Relaxed structures from a DFT study of an adlayer of CH3C on Ni(111)

They can include metastable forms and reference structures, such as a clean host or a free molecule. Learned potentials proposed many of the starting structures, and made any amorphous part.

A slab (C22H33Ni64, net moment 27.5 μB), relaxed in rev-vdW-DF2 with the first 32 atoms held:
119
Lattice="9.8909 0 0 -4.9455 8.5658 0 0 0 22.5" pbc="T T F"
Ni 0 0 6
Ni 2.473 0 6
Ni 4.946 0 6
Ni 7.418 0 6
Ni -1.236 2.141 6
Ni 1.236 2.141 6
Ni 3.709 2.141 6
Ni 6.182 2.141 6
Ni -2.473 4.283 6
Ni 0 4.283 6
Ni 2.473 4.283 6
Ni 4.946 4.283 6
Ni -3.709 6.424 6
Ni -1.236 6.424 6
Ni 1.236 6.424 6
Ni 3.709 6.424 6
Ni 0 1.428 8.019
Ni 2.473 1.428 8.019
Ni 4.946 1.428 8.019
Ni 7.418 1.428 8.019
Ni -1.236 3.569 8.019
Ni 1.236 3.569 8.019
Ni 3.709 3.569 8.019
Ni 6.182 3.569 8.019
Ni -2.473 5.71 8.019
Ni 0 5.71 8.019
Ni 2.473 5.71 8.019
Ni 4.946 5.71 8.019
Ni -3.709 7.852 8.019
Ni -1.236 7.852 8.019
Ni 1.236 7.852 8.019
Ni 3.709 7.852 8.019
Ni 1.179 0.736 9.987
Ni 3.72 0.734 9.975
Ni 6.222 0.725 10.028
Ni 4.979 2.833 10.013
Ni 2.466 2.851 10.034
Ni 1.242 4.991 10.045
Ni 3.703 4.975 10.038
Ni 6.196 4.972 10.039
Ni -2.487 7.108 9.972
Ni 0.009 7.12 9.996
Ni 4.948 7.149 10.043
Ni 8.642 0.734 10.124
Ni -0.007 2.858 10.107
Ni 7.452 2.872 10.119
Ni -1.219 4.993 10.064
Ni 2.484 7.149 10.053
Ni -2.533 8.545 11.83
Ni 5.002 0.011 11.965
Ni 3.755 2.131 12.101
Ni 4.985 4.156 12.078
Ni 1.252 6.416 12.107
Ni 3.717 6.353 12.078
Ni 6.137 6.369 12.128
Ni -1.258 6.479 12.134
Ni 1.3 2.077 12.155
Ni 6.303 2.109 12.183
Ni 0.039 4.324 12.216
Ni 2.458 4.262 12.201
Ni 4.962 8.501 12.236
Ni -2.412 4.34 12.286
Ni 2.501 8.549 12.366
Ni -1.101 2.148 12.53
C -1.306 8.062 13.049
C 5.034 2.727 13.332
C 2.522 2.798 13.332
C 4.895 5.543 13.251
C 1.094 7.798 13.307
C 1.262 5.099 13.397
C -2.488 5.899 13.388
C 3.767 7.666 13.39
C 0.284 1.268 13.504
C -1.145 3.719 13.506
C 7.41 1.452 13.559
H 2.157 0.281 14.145
H 3.685 1.108 14.248
C 3.219 0.143 14.288
C 4.939 5.237 14.681
C 0.705 7.816 14.722
C 5.104 2.623 14.808
C 2.433 2.864 14.803
H 5.713 4.505 14.808
C -2.546 6.27 14.838
H -0.166 7.184 14.837
C 3.598 7.412 14.825
C 1.208 5.173 14.875
H 3.107 6.458 14.941
H 5.304 0.23 15.018
C 0.442 1.095 14.987
C 7.466 1.445 15.043
C -1.245 3.935 14.96
H 3.986 4.83 15.016
H -3.214 7.128 14.964
H 1.393 2.896 15.06
H 5.071 1.593 15.154
H 6.037 3.02 15.175
H 2.865 3.77 15.213
H -0.892 4.911 15.246
H 0.484 5.886 15.227
H -1.57 6.549 15.243
H 1.453 0.938 15.344
H 7.604 3.917 15.287
H 2.996 8.132 15.348
H -1.564 8.285 15.282
H -0.072 0.225 15.36
H 8.443 1.162 15.386
H 2.851 2.035 15.372
H 4.362 3.135 15.393
H 0.902 4.265 15.364
H 2.15 5.443 15.362
H 5.191 6.017 15.382
H 4.519 7.344 15.399
H 7.342 2.403 15.511
H -2.896 5.503 15.521
H 1.443 7.494 15.451
H 6.754 0.818 15.567
H 0.089 1.932 15.598
H -0.708 3.219 15.59
